Relaxed structures from a DFT study of Se on Au's site at the top of the slip by 1/6[11-2] on (111) in Au (Fm-3m)

They can include metastable forms and reference structures, such as a clean host or a free molecule. Learned potentials proposed many of the starting structures, and made any amorphous part.

A guest at one site (Au107Se), relaxed in r2SCAN with the slip held:
108
Lattice="8.7494 -5.0515 0 0 10.1029 0 0.802 0.4631 21.5242" pbc="T T T"
Au 5.836 -1.685 1.129
Au 8.748 -1.682 1.133
Au 1.459 0.842 1.129
Au 4.373 0.842 1.132
Au 7.288 0.843 1.133
Au 2.916 3.366 1.132
Au 5.831 3.367 1.132
Au 8.751 3.366 1.131
Au 1.459 5.897 1.129
Au 4.374 5.89 1.133
Au 7.291 5.896 1.131
Au 2.917 8.417 1.133
Au 8.751 -3.362 3.504
Au 4.383 -0.851 3.499
Au 7.29 -0.838 3.514
Au 2.913 1.682 3.507
Au 5.827 1.681 3.513
Au 8.752 1.687 3.513
Au 1.454 4.221 3.499
Au 4.37 4.206 3.513
Au 7.285 4.206 3.495
Au 2.919 6.732 3.514
Au 5.837 6.736 3.513
Au 1.464 9.26 3.504
Au 7.316 -2.53 5.903
Au 2.916 0.007 5.893
Au 5.834 -0.015 5.887
Au 8.757 0.012 5.885
Au 1.464 2.522 5.893
Au 4.352 2.513 5.895
Au 7.275 2.523 5.876
Au 5.822 5.039 5.876
Au 2.904 5.06 5.887
Au 8.75 5.052 5.854
Au 1.468 7.601 5.903
Au 4.389 7.577 5.885
Au 5.904 -1.644 8.291
Au 8.804 -1.625 8.278
Au 4.407 0.845 8.268
Au 7.344 0.86 8.283
Au 5.801 3.349 8.289
Au 8.7 3.314 8.281
Au 2.936 3.394 8.268
Au 1.529 5.935 8.291
Au 4.416 5.93 8.283
Au 7.221 5.878 8.281
Au 2.995 8.437 8.278
Se 1.189 0.687 8.547
Au 5.179 -0.374 10.741
Au 6.635 2.139 10.745
Au 3.736 2.157 10.732
Au 2.266 4.672 10.741
Au 5.169 4.677 10.745
Au 6.636 -2.905 10.753
Au 2.293 -0.401 10.804
Au 8.088 -0.375 10.753
Au 0.799 2.186 10.804
Au 8.049 4.647 10.818
Au 0.802 7.199 10.753
Au 3.719 7.192 10.753
Au 5.176 -2.054 13.143
Au 3.723 0.47 13.146
Au 6.637 0.464 13.14
Au 2.268 2.99 13.146
Au 5.178 2.99 13.141
Au 0.809 5.509 13.143
Au 3.721 5.515 13.14
Au 8.087 -2.06 13.151
Au 0.796 0.459 13.157
Au 8.093 2.975 13.158
Au 6.623 5.521 13.158
Au 2.26 8.034 13.151
Au 8.093 -3.746 15.531
Au 3.718 -1.218 15.526
Au 6.635 -1.22 15.52
Au 2.26 1.305 15.524
Au 5.177 1.305 15.522
Au 8.094 1.303 15.522
Au 0.804 3.829 15.526
Au 3.719 3.831 15.522
Au 6.633 3.829 15.527
Au 2.261 6.356 15.52
Au 5.175 6.358 15.522
Au 0.802 8.882 15.531
Au 6.633 -2.904 17.905
Au 2.26 -0.38 17.904
Au 5.18 -0.379 17.898
Au 8.091 -0.375 17.897
Au 0.801 2.148 17.904
Au 3.717 2.146 17.901
Au 6.636 2.145 17.9
Au 2.262 4.676 17.898
Au 5.176 4.675 17.9
Au 8.092 4.672 17.904
Au 0.802 7.196 17.905
Au 3.721 7.195 17.897
Au 5.176 -2.063 20.28
Au 8.094 -2.06 20.277
Au 0.801 0.463 20.281
Au 3.721 0.462 20.276
Au 6.637 0.463 20.281
Au 2.261 2.991 20.276
Au 5.176 2.988 20.278
Au 8.091 2.987 20.28
Au 0.801 5.514 20.28
Au 3.719 5.516 20.281
Au 6.632 5.513 20.28
Au 2.263 8.04 20.277

A guest at one site (Au107Se), relaxed in r2SCAN with the slip held:
108
Lattice="8.7494 -5.0515 0 0 10.1029 0 0.802 0.4631 21.5242" pbc="T T T"
Au 5.83 -1.676 1.132
Au 8.748 -1.686 1.134
Au 1.45 0.837 1.12
Au 4.367 0.843 1.119
Au 7.299 0.839 1.122
Au 2.914 3.36 1.119
Au 5.838 3.371 1.11
Au 8.754 3.366 1.128
Au 1.464 5.887 1.132
Au 4.377 5.902 1.122
Au 7.292 5.898 1.128
Au 2.914 8.419 1.134
Au 8.746 -3.37 3.515
Au 4.366 -0.828 3.518
Au 7.294 -0.841 3.513
Au 2.904 1.677 3.511
Au 5.842 1.671 3.466
Au 8.763 1.674 3.501
Au 1.466 4.195 3.518
Au 4.368 4.224 3.466
Au 7.294 4.211 3.499
Au 2.918 6.737 3.513
Au 5.831 6.752 3.501
Au 1.454 9.26 3.515
Au 7.251 -2.547 5.904
Au 2.89 -0.008 5.901
Au 5.813 -0.041 5.909
Au 8.723 -0.047 5.907
Au 1.438 2.507 5.901
Au 7.342 2.493 5.898
Se 4.61 2.662 5.912
Au 8.737 5.044 5.897
Au 2.871 5.055 5.909
Au 5.83 5.112 5.898
Au 1.42 7.553 5.904
Au 4.32 7.578 5.907
Au 5.842 -1.689 8.307
Au 8.753 -1.679 8.299
Au 1.468 0.848 8.288
Au 4.367 0.818 8.319
Au 7.29 0.839 8.312
Au 2.892 3.373 8.319
Au 8.753 3.375 8.305
Au 1.458 5.904 8.307
Au 4.372 5.894 8.312
Au 7.299 5.893 8.305
Au 2.922 8.419 8.299
Au 5.83 3.366 8.377
Au 2.256 -0.376 10.747
Au 0.803 2.142 10.747
Au 6.639 -2.904 10.757
Au 5.181 -0.386 10.766
Au 8.099 -0.384 10.761
Au 3.719 2.147 10.757
Au 6.638 2.136 10.782
Au 2.257 4.68 10.766
Au 5.169 4.681 10.782
Au 8.088 4.67 10.753
Au 0.804 7.202 10.757
Au 3.717 7.206 10.761
Au 5.178 -2.064 13.144
Au 8.097 -2.064 13.141
Au 0.801 0.462 13.137
Au 3.716 0.464 13.14
Au 2.259 2.986 13.14
Au 8.094 2.991 13.149
Au 0.802 5.517 13.144
Au 6.637 5.515 13.149
Au 2.261 8.044 13.141
Au 6.636 0.46 13.15
Au 5.173 2.986 13.153
Au 3.717 5.517 13.15
Au 8.095 -3.745 15.519
Au 3.718 -1.222 15.519
Au 6.64 -1.224 15.52
Au 2.261 1.305 15.517
Au 5.175 1.301 15.525
Au 8.095 1.302 15.523
Au 0.801 3.831 15.519
Au 3.714 3.832 15.525
Au 6.633 3.83 15.522
Au 2.26 6.363 15.52
Au 5.175 6.359 15.523
Au 0.804 8.883 15.519
Au 6.638 -2.901 17.897
Au 2.259 -0.381 17.898
Au 5.177 -0.381 17.899
Au 8.095 -0.382 17.901
Au 0.799 2.147 17.898
Au 3.716 2.145 17.897
Au 6.636 2.145 17.894
Au 2.258 4.674 17.899
Au 5.176 4.675 17.894
Au 8.093 4.673 17.893
Au 0.806 7.199 17.897
Au 3.717 7.202 17.901
Au 5.176 -2.062 20.28
Au 8.092 -2.062 20.278
Au 0.798 0.461 20.273
Au 3.718 0.462 20.273
Au 6.635 0.464 20.273
Au 2.259 2.989 20.273
Au 5.178 2.99 20.267
Au 8.096 2.989 20.269
Au 0.802 5.513 20.28
Au 3.719 5.515 20.273
Au 6.637 5.517 20.269
Au 2.26 8.038 20.278

A guest at one site (Au107Se), relaxed in r2SCAN with the slip held:
108
Lattice="8.7494 -5.0515 0 0 10.1029 0 0.802 0.4631 21.5242" pbc="T T T"
Au 5.839 -1.687 1.129
Au 8.754 -1.686 1.131
Au 1.442 0.833 1.103
Au 4.389 0.833 1.103
Au 7.296 0.838 1.131
Au 2.915 3.384 1.103
Au 5.828 3.365 1.131
Au 8.744 3.365 1.128
Au 1.459 5.9 1.129
Au 4.374 5.899 1.131
Au 7.287 5.89 1.128
Au 2.917 8.424 1.131
Au 8.723 -3.366 3.52
Au 4.389 -0.866 3.521
Au 7.291 -0.842 3.521
Se 2.915 1.683 3.525
Au 5.859 1.682 3.522
Au 8.749 1.686 3.521
Au 1.444 4.234 3.521
Au 4.387 4.233 3.522
Au 7.291 4.209 3.521
Au 2.917 6.735 3.521
Au 5.834 6.733 3.521
Au 1.446 9.238 3.52
Au 7.286 -2.523 5.912
Au 2.918 -0.017 5.941
Au 5.829 0.002 5.911
Au 8.744 0.003 5.913
Au 1.444 2.535 5.941
Au 4.391 2.535 5.939
Au 7.296 2.529 5.914
Au 2.916 5.047 5.911
Au 5.838 5.054 5.914
Au 8.753 5.054 5.912
Au 1.458 7.571 5.912
Au 4.374 7.571 5.913
Au 5.834 -1.685 8.301
Au 8.745 -1.679 8.309
Au 1.456 0.84 8.312
Au 4.376 0.841 8.312
Au 7.292 0.842 8.303
Au 2.916 3.369 8.312
Au 5.837 3.37 8.312
Au 8.749 3.366 8.301
Au 1.458 5.895 8.301
Au 4.375 5.894 8.303
Au 7.29 5.894 8.301
Au 2.918 8.413 8.309
Au 6.636 -2.905 10.752
Au 2.259 -0.378 10.756
Au 5.177 -0.379 10.755
Au 8.093 -0.378 10.753
Au 0.802 2.145 10.756
Au 3.717 2.146 10.759
Au 6.635 2.146 10.755
Au 2.26 4.673 10.755
Au 5.177 4.673 10.755
Au 8.093 4.673 10.752
Au 0.803 7.199 10.752
Au 3.719 7.198 10.753
Au 5.18 -2.065 13.138
Au 8.091 -2.062 13.14
Au 0.802 0.463 13.14
Au 3.718 0.46 13.142
Au 6.637 0.462 13.138
Au 2.258 2.99 13.142
Au 5.176 2.988 13.14
Au 8.094 2.988 13.137
Au 0.802 5.519 13.138
Au 3.718 5.517 13.138
Au 6.635 5.516 13.137
Au 2.26 8.038 13.14
Au 8.09 -3.747 15.516
Au 3.72 -1.223 15.517
Au 6.636 -1.223 15.519
Au 2.259 1.305 15.517
Au 5.178 1.304 15.515
Au 8.096 1.305 15.517
Au 0.801 3.833 15.517
Au 3.719 3.832 15.515
Au 6.635 3.831 15.514
Au 2.259 6.359 15.519
Au 5.178 6.359 15.517
Au 0.8 8.88 15.516
Au 6.634 -2.906 17.895
Au 2.261 -0.38 17.891
Au 5.177 -0.38 17.892
Au 8.093 -0.379 17.896
Au 0.801 2.148 17.891
Au 3.719 2.147 17.889
Au 6.637 2.149 17.891
Au 2.26 4.673 17.892
Au 5.179 4.673 17.891
Au 8.092 4.672 17.895
Au 0.8 7.198 17.895
Au 3.718 7.198 17.896
Au 5.177 -2.064 20.274
Au 8.092 -2.063 20.273
Au 0.797 0.46 20.264
Au 3.719 0.462 20.263
Au 6.64 0.46 20.266
Au 2.259 2.99 20.263
Au 5.178 2.99 20.263
Au 8.093 2.988 20.275
Au 0.802 5.516 20.274
Au 3.718 5.521 20.266
Au 6.634 5.515 20.275
Au 2.26 8.04 20.273

A guest at one site (Au107Se), relaxed in r2SCAN with the slip held:
108
Lattice="8.7494 -5.0515 0 0 10.1029 0 0.802 0.4631 21.5242" pbc="T T T"
Au 5.833 -1.684 1.139
Au 8.735 -1.66 1.139
Se 1.459 0.843 1.142
Au 4.402 0.841 1.14
Au 7.29 0.843 1.14
Au 8.737 3.344 1.139
Au 2.929 3.391 1.14
Au 5.833 3.368 1.14
Au 1.458 5.894 1.139
Au 4.375 5.892 1.14
Au 7.264 5.894 1.139
Au 2.93 8.395 1.139
Au 4.37 -0.84 3.529
Au 7.285 -0.839 3.531
Au 5.837 1.687 3.533
Au 8.75 1.678 3.53
Au 1.457 4.204 3.529
Au 4.38 4.212 3.533
Au 7.296 4.212 3.529
Au 2.916 6.729 3.531
Au 5.828 6.738 3.53
Au 8.735 -3.358 3.559
Au 2.933 1.693 3.558
Au 1.459 9.244 3.559
Au 7.286 -2.522 5.918
Au 2.917 -0.001 5.922
Au 5.834 0.001 5.912
Au 8.748 0.001 5.91
Au 1.458 2.527 5.922
Au 4.379 2.528 5.922
Au 7.291 2.525 5.911
Au 2.917 5.052 5.912
Au 5.833 5.052 5.911
Au 8.748 5.051 5.922
Au 1.459 7.571 5.918
Au 4.375 7.576 5.91
Au 5.834 -1.684 8.295
Au 8.75 -1.682 8.302
Au 1.458 0.842 8.305
Au 4.374 0.84 8.302
Au 7.293 0.843 8.299
Au 2.914 3.368 8.302
Au 5.833 3.368 8.3
Au 8.747 3.368 8.3
Au 1.459 5.895 8.295
Au 4.376 5.894 8.299
Au 7.29 5.891 8.3
Au 2.919 8.418 8.302
Au 6.632 -2.904 10.747
Au 5.178 -0.38 10.747
Au 8.092 -0.375 10.75
Au 3.719 2.147 10.748
Au 6.637 2.146 10.748
Au 2.26 4.674 10.747
Au 5.177 4.675 10.748
Au 0.801 7.196 10.747
Au 3.722 7.195 10.75
Au 2.26 -0.381 10.753
Au 0.8 2.148 10.753
Au 8.094 4.673 10.75
Au 5.178 -2.065 13.136
Au 8.092 -2.061 13.135
Au 0.801 0.462 13.135
Au 3.72 0.463 13.133
Au 6.638 0.463 13.136
Au 2.261 2.99 13.133
Au 5.177 2.989 13.133
Au 8.091 2.986 13.134
Au 0.801 5.517 13.136
Au 3.72 5.517 13.136
Au 6.632 5.514 13.134
Au 2.261 8.038 13.135
Au 8.092 -3.745 15.509
Au 3.719 -1.222 15.511
Au 6.635 -1.221 15.515
Au 2.261 1.305 15.508
Au 5.178 1.307 15.51
Au 8.092 1.305 15.513
Au 0.801 3.831 15.511
Au 3.721 3.831 15.51
Au 6.634 3.83 15.513
Au 2.26 6.356 15.515
Au 5.176 6.355 15.513
Au 0.803 8.881 15.509
Au 6.634 -2.905 17.891
Au 2.26 -0.38 17.881
Au 5.182 -0.382 17.884
Au 8.093 -0.378 17.893
Au 0.801 2.147 17.881
Au 3.72 2.148 17.881
Au 6.635 2.147 17.893
Au 2.26 4.679 17.884
Au 5.177 4.673 17.893
Au 8.089 4.67 17.882
Au 0.801 7.198 17.891
Au 3.719 7.197 17.893
Au 0.786 0.454 20.247
Au 3.733 0.454 20.245
Au 2.26 3.006 20.245
Au 5.182 -2.065 20.271
Au 8.098 -2.065 20.274
Au 6.64 0.46 20.274
Au 5.172 2.986 20.274
Au 8.088 2.986 20.271
Au 0.803 5.521 20.271
Au 3.718 5.521 20.274
Au 6.63 5.511 20.271
Au 2.261 8.046 20.274

A guest at one site (Au107Se), relaxed in r2SCAN with the slip held:
108
Lattice="8.7494 -5.0515 0 0 10.1029 0 0.802 0.4631 21.5242" pbc="T T T"
Au 8.749 -1.689 1.147
Au 7.291 0.836 1.148
Au 5.838 3.37 1.148
Au 4.37 5.897 1.148
Au 2.912 8.421 1.147
Au 5.827 -1.681 1.15
Au 4.379 0.845 1.151
Au 1.475 0.851 1.176
Au 2.922 3.37 1.151
Au 8.75 3.351 1.177
Au 1.457 5.887 1.15
Au 7.277 5.903 1.177
Au 8.749 -3.367 3.54
Au 4.375 -0.842 3.531
Au 7.29 -0.841 3.528
Au 2.921 1.687 3.54
Au 5.833 1.683 3.529
Au 8.75 1.677 3.537
Au 1.459 4.21 3.531
Au 4.375 4.21 3.529
Au 7.29 4.209 3.541
Au 2.917 6.734 3.528
Au 5.827 6.739 3.537
Au 1.459 9.26 3.54
Au 7.291 -2.525 5.911
Au 2.917 -0.001 5.912
Au 5.834 0.001 5.909
Au 8.749 0 5.906
Au 1.457 2.527 5.912
Au 4.375 2.526 5.909
Au 7.289 2.525 5.912
Au 5.831 5.05 5.912
Au 2.918 5.052 5.909
Au 8.749 5.051 5.914
Au 1.459 7.576 5.911
Au 4.375 7.577 5.906
Au 5.833 -1.683 8.294
Au 8.749 -1.681 8.293
Au 1.46 0.843 8.294
Au 4.378 0.841 8.296
Au 7.289 0.839 8.295
Au 2.917 3.371 8.296
Au 5.832 3.367 8.296
Au 8.749 3.367 8.298
Au 1.459 5.893 8.294
Au 4.371 5.893 8.295
Au 7.29 5.894 8.298
Au 2.918 8.417 8.293
Au 6.633 -2.903 10.746
Au 2.261 -0.379 10.742
Au 5.18 -0.378 10.745
Au 8.092 -0.378 10.746
Au 0.802 2.148 10.742
Au 3.719 2.147 10.744
Au 6.634 2.144 10.744
Au 2.262 4.675 10.745
Au 5.174 4.673 10.744
Au 8.092 4.672 10.746
Au 0.803 7.196 10.746
Au 3.719 7.197 10.746
Au 5.176 -2.063 13.134
Au 8.093 -2.062 13.129
Au 0.803 0.463 13.126
Au 3.72 0.465 13.128
Au 6.633 0.463 13.131
Au 2.262 2.989 13.128
Au 5.176 2.988 13.131
Au 8.094 2.987 13.127
Au 0.802 5.514 13.134
Au 3.717 5.513 13.131
Au 6.634 5.516 13.127
Au 2.261 8.039 13.129
Au 8.092 -3.746 15.5
Au 3.724 -1.225 15.503
Au 6.635 -1.22 15.512
Au 2.262 1.306 15.499
Au 5.177 1.304 15.511
Au 8.093 1.305 15.509
Au 0.802 3.837 15.503
Au 3.718 3.831 15.511
Au 6.63 3.828 15.5
Au 2.261 6.356 15.512
Au 5.176 6.356 15.509
Au 0.802 8.881 15.5
Au 6.64 -2.907 17.893
Au 2.274 -0.388 17.863
Au 5.182 -0.382 17.892
Au 8.094 -0.372 17.89
Au 3.714 2.144 17.892
Au 6.63 2.144 17.889
Au 0.801 2.164 17.863
Au 2.26 4.679 17.892
Au 5.172 4.669 17.889
Au 8.077 4.663 17.864
Au 0.803 7.204 17.893
Au 3.724 7.196 17.89
Au 5.177 -2.063 20.282
Au 8.079 -2.038 20.282
Se 0.802 0.463 20.282
Au 3.745 0.462 20.283
Au 6.634 0.465 20.282
Au 2.273 3.012 20.283
Au 5.177 2.989 20.282
Au 8.08 2.965 20.281
Au 0.802 5.515 20.282
Au 3.719 5.513 20.282
Au 6.608 5.515 20.281
Au 2.274 8.016 20.282
